Relaxed structures from a DFT study of Al on Si's site next to interstitial F in Si (Fd-3m)

They can include metastable forms and reference structures, such as a clean host or a free molecule. Learned potentials proposed many of the starting structures, and made any amorphous part.

A periodic cell (AlFSi255), relaxed in HSE06:
257
Lattice="-10.8781 10.8781 10.8781 10.8781 -10.8781 10.8781 10.8781 10.8781 -10.8781" pbc="T T T"
Si 9.518 9.517 -9.518
Si 10.882 8.162 -8.159
Si 8.159 10.876 -8.157
Si 9.525 6.807 -6.799
Si 6.799 9.517 -6.798
Si 6.798 14.956 -6.798
Si 5.441 5.441 -5.437
Si 10.877 5.44 -5.44
Si 8.161 8.16 -5.437
Si 13.595 8.157 -5.443
Si 9.518 4.08 -4.079
Si 6.801 6.801 -4.079
Si 12.236 6.8 -4.081
Si 4.08 9.519 -4.08
Si 9.518 9.52 -4.078
Si 6.791 12.238 -4.087
Si 4.079 4.131 -4.028
Si 13.592 5.398 -2.761
Si 5.441 2.722 -2.718
Si 10.877 2.719 -2.719
Si 8.16 5.441 -2.718
Si 2.718 5.474 -2.685
Si 5.44 8.161 -2.718
Si 10.88 8.162 -2.714
Si 2.722 10.88 -2.721
Si 8.147 10.88 -2.73
Si 5.437 13.6 -2.723
Si 2.717 16.307 -2.708
Si 4.081 1.361 -1.361
Si 9.525 1.36 -1.352
Si 20.395 1.355 -1.355
Si 1.364 4.081 -1.355
Si 6.801 4.08 -1.358
Si 12.236 4.078 -1.359
Si 17.688 4.06 -1.371
Si 14.984 6.726 -1.433
Si 9.518 6.803 -1.356
Si 1.363 9.522 -1.359
Si 6.799 9.52 -1.361
Si 4.08 12.239 -1.361
Si 9.505 12.233 -1.376
Si 1.359 14.951 -1.352
Si 4.077 17.677 -1.361
Si 4.082 6.82 -1.339
Si 13.601 8.056 -0.103
Si 5.439 0.001 -0.001
Si 10.882 0 0.003
Si 16.304 0 0.012
Si 2.723 2.718 0.001
Si 8.161 2.722 0.001
Si 13.595 2.716 -0.002
Si 19.041 2.71 0.004
Si 0.009 5.434 0.004
Si 5.44 5.441 0.002
Si 10.88 5.445 0.003
Si 16.33 5.411 -0.013
Si 2.72 8.172 0.013
Si 8.158 8.162 0.003
Si 0.003 10.88 -0.002
Si 5.44 10.879 -0.001
Si 10.859 10.89 -0.006
Si 2.72 13.594 0.003
Si -0.002 16.314 0.001
Si 2.718 19.036 -0.001
Si 0.001 21.752 0.001
Si 4.073 -1.354 1.357
Si 9.518 -1.359 1.358
Si 14.951 -1.363 1.365
Si 1.366 1.353 1.357
Si 6.799 1.361 1.358
Si 12.238 1.359 1.362
Si 17.676 1.356 1.363
Si -1.335 4.054 1.357
Si 4.08 4.079 1.36
Si 9.518 4.081 1.361
Si 14.96 4.071 1.356
Si 1.363 6.8 1.363
Si 6.799 6.798 1.361
Si 12.244 6.799 1.37
Si -1.352 9.515 1.356
Si 4.082 9.524 1.365
Si 9.516 9.522 1.363
Si 1.36 12.237 1.362
Si 6.799 12.239 1.357
Si -1.362 14.957 1.361
Si 4.078 14.958 1.358
Si 1.358 17.676 1.358
Si 5.426 -2.707 2.719
Si 16.317 -2.72 2.72
Si 2.72 0 2.72
Si 8.159 0.002 2.717
Si 13.598 0.001 2.719
Si 0.015 2.705 2.722
Si 5.435 2.716 2.719
Si 10.877 2.72 2.718
Si 16.318 2.716 2.721
Si -2.678 5.398 2.725
Si 2.722 5.438 2.721
Si 8.147 5.429 2.721
Si 13.6 5.429 2.716
Si 0.003 8.157 2.721
Si 5.44 8.158 2.721
Si 10.859 8.153 2.731
Si -2.71 10.875 2.716
Si 2.719 10.878 2.719
Si 8.155 10.881 2.722
Si -0.001 13.598 2.718
Si 5.438 13.597 2.715
Si -2.709 16.329 2.721
Si 2.718 16.317 2.717
Si 9.517 -4.074 4.074
Si 14.959 -4.08 4.08
Si 1.36 -1.357 4.078
Si 6.798 -1.356 4.075
Si 12.244 -1.362 4.072
Si -1.36 1.358 4.08
Si 4.077 1.359 4.078
Si 9.518 1.361 4.077
Si 14.955 1.359 4.078
Si 1.361 4.079 4.08
Si 6.791 4.072 4.079
Si 12.236 4.077 4.081
Si -1.358 6.8 4.08
Si 4.08 6.798 4.08
Si 9.505 6.783 4.074
Si 14.946 6.799 4.072
Si 1.36 9.521 4.078
Si 6.799 9.516 4.08
Si -1.358 12.24 4.081
Si 4.081 12.231 4.072
Si 9.507 12.245 4.086
Si -4.064 14.97 4.074
Si 1.359 14.957 4.077
Si 6.794 14.959 4.074
Si 4.076 17.678 4.075
Si 12.113 9.468 4.204
Si 10.875 -5.43 5.442
Si 8.163 -2.715 5.429
Si 13.601 -2.718 5.438
Si -0.001 -0.001 5.44
Si 5.44 0.002 5.436
Si 10.893 0.003 5.424
Si 16.313 0 5.435
Si -2.721 2.719 5.44
Si 2.72 2.72 5.44
Si 8.157 2.721 5.438
Si 13.598 2.72 5.439
Si 0 5.44 5.44
Si 5.437 5.436 5.441
Si 10.877 5.439 5.439
Si -2.725 8.162 5.437
Si 2.72 8.162 5.435
Si 8.157 8.156 5.441
Si -0.001 10.877 5.439
Si 5.438 10.874 5.438
Si -2.72 13.598 5.439
Si 2.716 13.583 5.424
Si 8.149 13.601 5.442
Si 5.435 16.312 5.429
Si 13.585 8.153 5.458
Si -5.434 10.89 5.458
Si 10.806 10.88 5.511
Si 6.81 -4.09 6.779
Si 12.242 -4.074 6.8
Si 4.082 -1.363 6.79
Si 9.543 -1.362 6.773
Si 1.358 1.362 6.796
Si 6.798 1.361 6.797
Si 12.239 1.361 6.798
Si -1.361 4.08 6.798
Si 4.077 4.079 6.801
Si 9.517 4.079 6.799
Si 14.955 4.081 6.798
Si -4.083 6.803 6.798
Si 1.359 6.807 6.792
Si 6.796 6.797 6.799
Si 12.242 6.783 6.811
Si -1.362 9.52 6.798
Si 4.078 9.517 6.799
Si 9.467 9.518 6.849
Si -4.064 12.233 6.811
Si 1.359 12.236 6.798
Si 6.794 12.233 6.8
Si 4.081 14.932 6.773
Si 5.452 -2.732 8.13
Si 2.722 -0.003 8.148
Si 8.2 0.006 8.116
Si 2.717 5.451 8.148
Si 10.875 -8.156 8.167
Si 8.163 -5.443 8.154
Si 10.887 -2.715 8.153
Si -0.001 2.72 8.158
Si 5.435 2.717 8.164
Si 10.878 2.721 8.159
Si -2.722 5.441 8.156
Si 8.157 5.437 8.16
Si -5.443 8.162 8.158
Si -0.002 8.16 8.155
Si 5.436 8.157 8.16
Si 10.875 8.156 8.16
Si -8.162 10.881 8.161
Si -2.709 10.88 8.17
Si 2.718 10.876 8.157
Si 8.124 10.879 8.192
Si 5.435 13.588 8.153
Si 6.872 -1.386 9.445
Si 9.537 -4.09 9.507
Si 1.366 -1.349 9.519
Si 4.068 1.353 9.519
Si 9.52 1.361 9.519
Si -4.082 4.08 9.516
Si 1.364 4.092 9.502
Si 6.795 4.079 9.522
Si -1.361 6.801 9.516
Si 4.077 6.798 9.517
Si 9.517 6.797 9.52
Si -4.079 9.52 9.517
Si 1.358 9.517 9.517
Si 6.777 9.515 9.539
Si 12.236 9.516 9.517
Si 4.076 12.234 9.519
Si 5.542 -0.004 10.774
Si 8.187 -2.732 10.865
Si -2.721 2.722 10.875
Si 2.707 2.739 10.872
Si 8.153 2.717 10.881
Si -5.442 5.441 10.876
Si -0.003 5.441 10.875
Si 5.435 5.439 10.881
Si -2.722 8.161 10.876
Si 2.718 8.158 10.877
Si 8.156 8.157 10.88
Si 4.395 -1.676 11.921
Si 6.872 -4.152 12.211
Si 6.798 1.353 12.248
Si 1.234 1.485 12.187
Si -1.411 4.131 12.237
Si 4.075 4.081 12.242
Si -4.101 6.82 12.235
Si 1.358 6.798 12.235
Si 6.799 6.798 12.239
F 3.426 -0.704 12.891
Si 5.542 -2.823 13.593
Si 5.444 2.739 13.609
Si -0.073 2.792 13.599
Si 2.716 5.442 13.6
Si -2.754 5.473 13.598
Si 0.001 8.16 13.593
Al 2.388 0.331 13.928
Si 6.798 -1.349 14.95
Si 1.353 4.09 14.964
Si 4.129 1.485 15.082
Si 5.435 -5.433 16.315
Si 2.718 2.792 16.389
Si 4.075 -1.356 17.678
Si 1.353 1.367 17.687
Si -1.358 4.077 17.674

A periodic cell (AlFSi255), relaxed in DD-r2SCAN (8.5% exact exchange):
257
Lattice="-10.8755 10.8755 10.8755 10.8755 -10.8755 10.8755 10.8755 10.8755 -10.8755" pbc="T T T"
Si 10.876 10.872 -10.874
Si 9.515 9.515 -9.515
Si 10.878 8.16 -8.156
Si 8.156 10.873 -8.154
Si 9.522 6.805 -6.796
Si 14.95 6.798 -6.8
Si 6.797 9.515 -6.795
Si 6.796 14.952 -6.795
Si 5.439 5.44 -5.434
Si 10.874 5.439 -5.438
Si 8.159 8.158 -5.435
Si 13.591 8.155 -5.44
Si 9.515 4.079 -4.077
Si 6.799 6.8 -4.077
Si 12.232 6.798 -4.079
Si 4.079 9.517 -4.078
Si 9.516 9.518 -4.075
Si 6.789 12.235 -4.084
Si 4.077 4.129 -4.028
Si 13.588 5.397 -2.759
Si 5.439 2.722 -2.717
Si 10.874 2.718 -2.718
Si 8.158 5.44 -2.716
Si 2.717 5.472 -2.685
Si 5.438 8.16 -2.716
Si 10.877 8.161 -2.712
Si 2.72 10.878 -2.719
Si 8.144 10.878 -2.728
Si 5.435 13.597 -2.721
Si 2.716 16.303 -2.707
Si 4.08 1.361 -1.359
Si 9.522 1.36 -1.351
Si 14.95 1.356 -1.358
Si 20.389 1.355 -1.354
Si 1.363 4.08 -1.354
Si 6.799 4.08 -1.357
Si 12.232 4.077 -1.358
Si 17.683 4.059 -1.37
Si 14.979 6.725 -1.431
Si 9.516 6.801 -1.355
Si 1.362 9.52 -1.358
Si 6.797 9.518 -1.359
Si 4.078 12.237 -1.359
Si 9.503 12.23 -1.374
Si 1.358 14.947 -1.351
Si 4.076 17.673 -1.359
Si 4.08 6.818 -1.338
Si 13.599 8.055 -0.101
Si 5.437 0.002 0
Si 10.878 0 0.004
Si 16.3 0 0.013
Si 2.722 2.718 0.002
Si 8.159 2.721 0.002
Si 13.591 2.716 -0.001
Si 19.036 2.71 0.005
Si 0.008 5.433 0.005
Si 5.438 5.44 0.003
Si 10.877 5.444 0.004
Si 16.325 5.409 -0.013
Si 2.718 8.17 0.013
Si 8.156 8.161 0.004
Si 0.002 10.878 -0.001
Si 5.438 10.877 0
Si 10.857 10.888 -0.004
Si 2.718 13.591 0.004
Si -0.003 16.311 0.002
Si 2.717 19.032 0
Si 4.072 -1.353 1.357
Si 9.515 -1.358 1.359
Si 14.947 -1.362 1.366
Si 1.365 1.353 1.358
Si 6.797 1.361 1.359
Si 12.235 1.359 1.362
Si 17.671 1.356 1.363
Si -1.336 4.054 1.358
Si 4.079 4.079 1.361
Si 9.516 4.081 1.362
Si 14.956 4.07 1.357
Si 1.362 6.798 1.363
Si 6.797 6.797 1.362
Si 12.241 6.799 1.371
Si -1.352 9.513 1.357
Si 4.08 9.522 1.366
Si 9.513 9.52 1.364
Si 1.359 12.235 1.362
Si 6.797 12.237 1.358
Si -1.363 14.954 1.362
Si 4.077 14.954 1.359
Si 1.357 17.672 1.359
Si 5.424 -2.706 2.719
Si 10.876 -2.717 2.716
Si 16.313 -2.72 2.721
Si 2.718 0 2.72
Si 8.156 0.002 2.717
Si 13.594 0.001 2.719
Si 0.014 2.705 2.722
Si 5.434 2.715 2.719
Si 10.874 2.72 2.719
Si 16.314 2.716 2.721
Si -2.679 5.397 2.725
Si 2.72 5.437 2.721
Si 8.144 5.428 2.722
Si 13.596 5.428 2.717
Si 0.002 8.155 2.721
Si 5.438 8.156 2.721
Si 10.857 8.152 2.731
Si -2.71 10.873 2.717
Si 2.718 10.875 2.719
Si 8.153 10.879 2.723
Si -0.002 13.595 2.719
Si 5.436 13.594 2.716
Si -2.71 16.325 2.722
Si 2.716 16.313 2.717
Si 9.514 -4.073 4.074
Si 14.955 -4.078 4.08
Si 1.359 -1.357 4.078
Si 6.796 -1.356 4.075
Si 12.241 -1.361 4.072
Si -1.36 1.358 4.08
Si 4.075 1.359 4.078
Si 9.515 1.361 4.077
Si 14.951 1.359 4.078
Si 1.36 4.079 4.08
Si 6.789 4.072 4.079
Si 12.232 4.077 4.081
Si -1.359 6.798 4.08
Si 4.078 6.797 4.08
Si 9.503 6.782 4.074
Si 14.942 6.799 4.072
Si 1.359 9.519 4.078
Si 6.797 9.514 4.08
Si -1.358 12.237 4.081
Si 4.079 12.229 4.072
Si 9.503 12.243 4.086
Si -4.064 14.966 4.074
Si 1.358 14.954 4.077
Si 6.791 14.956 4.074
Si 12.111 9.467 4.202
Si 10.871 -5.428 5.442
Si 8.161 -2.714 5.429
Si 13.597 -2.717 5.437
Si -0.001 0 5.439
Si 5.438 0.002 5.435
Si 10.889 0.003 5.424
Si 16.309 0 5.434
Si -2.72 2.718 5.439
Si 2.719 2.72 5.439
Si 8.155 2.72 5.438
Si 13.594 2.72 5.439
Si 0 5.439 5.439
Si 5.435 5.435 5.44
Si 10.874 5.438 5.439
Si -2.726 8.16 5.436
Si 2.718 8.16 5.434
Si 8.154 8.154 5.441
Si -0.002 10.875 5.439
Si 5.436 10.872 5.437
Si -2.72 13.595 5.439
Si 2.715 13.58 5.424
Si 8.146 13.598 5.442
Si 5.433 16.309 5.429
Si 13.582 8.152 5.456
Si -5.434 10.888 5.456
Si 10.804 10.878 5.509
Si 6.807 -4.089 6.778
Si 12.239 -4.073 6.799
Si 4.081 -1.362 6.789
Si 9.54 -1.361 6.773
Si 1.357 1.362 6.796
Si 6.796 1.361 6.796
Si 12.236 1.361 6.798
Si -1.361 4.079 6.798
Si 4.076 4.078 6.8
Si 9.515 4.078 6.798
Si 14.951 4.081 6.797
Si -4.083 6.801 6.797
Si 1.358 6.805 6.791
Si 6.794 6.795 6.799
Si 12.239 6.782 6.81
Si -1.363 9.518 6.797
Si 4.077 9.515 6.798
Si 9.465 9.516 6.848
Si -4.064 12.23 6.81
Si 1.358 12.234 6.798
Si 6.791 12.23 6.799
Si 4.079 14.929 6.773
Si 5.45 -2.732 8.128
Si 2.721 -0.003 8.147
Si 8.197 0.006 8.116
Si 2.716 5.449 8.147
Si 10.871 -8.153 8.167
Si 8.16 -5.442 8.153
Si 10.884 -2.714 8.152
Si -0.001 2.72 8.157
Si 5.433 2.717 8.163
Si 10.875 2.72 8.158
Si -2.722 5.44 8.155
Si 8.154 5.436 8.159
Si -5.442 8.16 8.157
Si -0.003 8.158 8.154
Si 5.434 8.156 8.159
Si 10.872 8.154 8.159
Si -8.161 10.879 8.16
Si -2.71 10.878 8.168
Si 2.716 10.873 8.157
Si 8.122 10.876 8.191
Si 5.433 13.585 8.152
Si 6.869 -1.386 9.444
Si 9.535 -4.089 9.505
Si 1.366 -1.348 9.518
Si 4.067 1.352 9.518
Si 9.517 1.361 9.517
Si -4.081 4.08 9.514
Si 1.364 4.091 9.501
Si 6.792 4.078 9.52
Si -1.361 6.8 9.514
Si 4.076 6.797 9.516
Si 9.514 6.795 9.519
Si -4.079 9.518 9.516
Si 1.357 9.515 9.516
Si 6.775 9.514 9.537
Si 12.233 9.514 9.516
Si 5.539 -0.005 10.774
Si 8.184 -2.732 10.863
Si -2.721 2.722 10.874
Si 2.706 2.737 10.871
Si 8.15 2.717 10.88
Si -5.441 5.44 10.875
Si -0.004 5.44 10.874
Si 5.433 5.438 10.88
Si -2.722 8.159 10.875
Si 2.717 8.156 10.875
Si 8.154 8.156 10.879
Si 4.392 -1.673 11.921
Si 6.869 -4.15 12.209
Si 6.795 1.352 12.246
Si 1.236 1.483 12.187
Si -1.41 4.128 12.236
Si 4.073 4.08 12.24
Si -4.1 6.818 12.233
Si 1.357 6.797 12.233
Si 6.797 6.797 12.237
F 3.424 -0.704 12.889
Si 5.538 -2.82 13.59
Si 5.442 2.737 13.607
Si -0.072 2.79 13.597
Si 2.715 5.441 13.598
Si -2.753 5.471 13.595
Al 2.393 0.326 13.92
Si 6.795 -1.348 14.947
Si 1.351 4.09 14.962
Si 4.126 1.483 15.078
Si 5.433 -5.432 16.311
Si 2.716 2.79 16.385
Si 4.073 -1.355 17.675
Si 1.351 1.367 17.685
Si -1.358 4.077 17.671

A periodic cell (AlFSi255), relaxed in r2SCAN:
257
Lattice="-10.8885 10.8885 10.8885 10.8885 -10.8885 10.8885 10.8885 10.8885 -10.8885" pbc="T T T"
Si 10.889 10.885 -10.887
Si 9.526 9.527 -9.526
Si 10.892 8.17 -8.166
Si 8.166 10.886 -8.164
Si 9.533 6.813 -6.805
Si 14.967 6.806 -6.808
Si 6.805 9.527 -6.803
Si 6.804 14.97 -6.803
Si 5.446 5.446 -5.441
Si 10.887 5.445 -5.444
Si 8.168 8.168 -5.442
Si 13.608 8.165 -5.447
Si 9.527 4.084 -4.082
Si 6.807 6.808 -4.082
Si 12.247 6.806 -4.084
Si 4.083 9.529 -4.082
Si 9.527 9.53 -4.08
Si 6.797 12.25 -4.089
Si 4.082 4.133 -4.033
Si 13.604 5.403 -2.763
Si 5.446 2.725 -2.72
Si 10.887 2.722 -2.721
Si 8.167 5.446 -2.72
Si 2.721 5.478 -2.688
Si 5.445 8.169 -2.72
Si 10.89 8.17 -2.716
Si 2.724 10.891 -2.722
Si 8.154 10.891 -2.732
Si 5.442 13.613 -2.724
Si 2.719 16.323 -2.71
Si 4.085 1.363 -1.361
Si 9.533 1.362 -1.353
Si 14.967 1.358 -1.36
Si 20.414 1.357 -1.355
Si 1.365 4.085 -1.355
Si 6.807 4.085 -1.358
Si 12.247 4.082 -1.36
Si 17.704 4.064 -1.372
Si 14.998 6.733 -1.433
Si 9.527 6.809 -1.357
Si 1.364 9.531 -1.36
Si 6.805 9.529 -1.361
Si 9.514 12.245 -1.376
Si 4.083 12.251 -1.361
Si 1.36 14.965 -1.353
Si 4.081 17.694 -1.361
Si 4.085 6.827 -1.339
Si 13.615 8.064 -0.102
Si 5.444 0.002 0
Si 10.892 0 0.004
Si 16.319 0 0.013
Si 2.725 2.721 0.002
Si 8.168 2.725 0.002
Si 13.608 2.719 -0.001
Si 19.059 2.713 0.005
Si 0.009 5.44 0.005
Si 5.444 5.447 0.003
Si 16.345 5.416 -0.013
Si 10.89 5.451 0.004
Si 2.722 8.179 0.013
Si 8.166 8.17 0.004
Si 0.002 10.891 -0.001
Si 5.444 10.89 0
Si 10.87 10.901 -0.004
Si 2.722 13.607 0.004
Si -0.003 16.33 0.002
Si 2.72 19.054 0
Si 4.077 -1.355 1.359
Si 9.526 -1.36 1.36
Si 14.965 -1.363 1.367
Si 1.367 1.355 1.36
Si 6.805 1.363 1.361
Si 12.249 1.361 1.364
Si 17.692 1.358 1.365
Si -1.337 4.059 1.36
Si 4.083 4.084 1.362
Si 9.527 4.086 1.363
Si 14.974 4.075 1.359
Si 1.364 6.806 1.365
Si 6.805 6.805 1.363
Si 12.256 6.807 1.372
Si -1.354 9.525 1.358
Si 4.085 9.533 1.367
Si 9.525 9.532 1.366
Si 1.361 12.249 1.364
Si 6.805 12.251 1.359
Si -1.364 14.971 1.363
Si 4.081 14.972 1.36
Si 1.359 17.694 1.361
Si 5.431 -2.709 2.722
Si 10.889 -2.721 2.719
Si 16.332 -2.723 2.724
Si 2.722 0 2.723
Si 8.166 0.002 2.72
Si 13.61 0.001 2.722
Si 0.014 2.708 2.726
Si 5.44 2.719 2.722
Si 10.887 2.723 2.722
Si 16.333 2.719 2.725
Si -2.682 5.403 2.728
Si 2.724 5.444 2.724
Si 8.154 5.435 2.725
Si 13.613 5.435 2.72
Si 0.002 8.165 2.725
Si 5.444 8.166 2.724
Si 10.87 8.162 2.735
Si -2.713 10.886 2.72
Si 2.721 10.888 2.722
Si 8.163 10.892 2.726
Si -0.002 13.611 2.722
Si 5.442 13.61 2.719
Si -2.713 16.344 2.725
Si 2.72 16.332 2.72
Si 9.525 -4.078 4.079
Si 14.973 -4.083 4.085
Si 1.361 -1.358 4.083
Si 6.804 -1.357 4.08
Si 12.255 -1.363 4.077
Si -1.362 1.36 4.085
Si 4.08 1.361 4.083
Si 9.527 1.362 4.082
Si 14.968 1.361 4.083
Si 1.362 4.083 4.085
Si 6.797 4.077 4.084
Si 12.247 4.082 4.086
Si -1.36 6.806 4.085
Si 4.083 6.805 4.085
Si 9.514 6.79 4.079
Si 14.96 6.807 4.076
Si 1.361 9.53 4.083
Si 6.805 9.525 4.085
Si 4.084 12.243 4.077
Si -1.36 12.252 4.086
Si 9.515 12.257 4.091
Si -4.069 14.984 4.079
Si 1.359 14.972 4.082
Si 6.799 14.973 4.079
Si 12.125 9.479 4.207
Si 10.884 -5.434 5.448
Si 8.17 -2.718 5.435
Si 13.614 -2.721 5.444
Si -0.001 0 5.446
Si 5.445 0.002 5.442
Si 10.902 0.003 5.43
Si 16.329 0 5.441
Si -2.724 2.722 5.446
Si 2.722 2.723 5.446
Si 8.165 2.723 5.444
Si 13.61 2.723 5.445
Si 0 5.445 5.446
Si 5.442 5.442 5.447
Si 10.887 5.445 5.445
Si -2.729 8.17 5.442
Si 2.722 8.17 5.441
Si 8.164 8.164 5.448
Si -0.002 10.888 5.445
Si 5.442 10.885 5.444
Si -2.723 13.611 5.445
Si 2.718 13.596 5.43
Si 8.156 13.614 5.448
Si 5.439 16.328 5.435
Si 13.598 8.162 5.463
Si -5.44 10.901 5.463
Si 10.816 10.891 5.516
Si 6.816 -4.094 6.786
Si 12.253 -4.078 6.807
Si 4.085 -1.364 6.798
Si 9.551 -1.363 6.781
Si 1.358 1.363 6.804
Si 6.804 1.363 6.804
Si 12.25 1.362 6.806
Si -1.363 4.084 6.806
Si 4.08 4.083 6.808
Si 9.526 4.083 6.806
Si 14.969 4.086 6.805
Si -4.088 6.809 6.805
Si 1.36 6.813 6.799
Si 6.802 6.803 6.807
Si 12.254 6.79 6.818
Si -1.364 9.53 6.805
Si 4.081 9.527 6.806
Si -4.069 12.245 6.818
Si 1.359 12.248 6.806
Si 6.799 12.245 6.807
Si 4.084 14.947 6.781
Si 9.476 9.528 6.856
Si 5.457 -2.735 8.138
Si 8.207 0.006 8.126
Si 10.884 -8.163 8.177
Si 8.17 -5.448 8.163
Si 10.897 -2.718 8.162
Si 2.724 -0.003 8.157
Si -0.001 2.723 8.167
Si 5.44 2.72 8.173
Si 10.888 2.723 8.168
Si -2.725 5.446 8.165
Si 8.164 5.443 8.169
Si 2.719 5.456 8.157
Si -5.449 8.17 8.167
Si -0.003 8.168 8.164
Si 5.441 8.166 8.169
Si 10.885 8.164 8.169
Si -8.171 10.892 8.17
Si -2.713 10.891 8.178
Si 2.72 10.886 8.166
Si 8.132 10.889 8.201
Si 5.439 13.601 8.162
Si 9.546 -4.094 9.517
Si 1.368 -1.35 9.529
Si 6.877 -1.388 9.455
Si 4.072 1.354 9.529
Si 9.528 1.363 9.529
Si -4.086 4.085 9.526
Si 1.365 4.096 9.513
Si 6.801 4.083 9.532
Si -1.363 6.808 9.526
Si 4.081 6.805 9.528
Si 9.525 6.803 9.53
Si -4.084 9.529 9.527
Si 1.359 9.527 9.527
Si 6.783 9.525 9.549
Si 12.247 9.525 9.528
Si 5.545 -0.005 10.787
Si 8.194 -2.735 10.876
Si -2.725 2.725 10.887
Si 2.709 2.74 10.884
Si 8.159 2.72 10.893
Si -5.448 5.447 10.888
Si -0.004 5.446 10.887
Si 5.44 5.444 10.893
Si -2.725 8.169 10.888
Si 2.72 8.166 10.888
Si 8.163 8.166 10.892
Si 4.399 -1.677 11.933
Si 6.877 -4.155 12.223
Si 1.237 1.485 12.201
Si -4.105 6.827 12.247
Si 1.359 6.805 12.248
Si 6.803 1.354 12.261
Si -1.412 4.134 12.25
Si 4.078 4.085 12.254
Si 6.805 6.805 12.252
F 3.426 -0.707 12.904
Si 5.545 -2.824 13.606
Si 5.448 2.74 13.623
Si -0.072 2.794 13.614
Si 2.718 5.447 13.614
Si -2.757 5.478 13.612
Al 2.394 0.328 13.939
Si 6.803 -1.35 14.965
Si 1.353 4.095 14.98
Si 4.131 1.484 15.095
Si 5.44 -5.438 16.331
Si 2.719 2.793 16.404
Si 4.078 -1.357 17.696
Si 1.353 1.369 17.706
Si -1.36 4.082 17.692
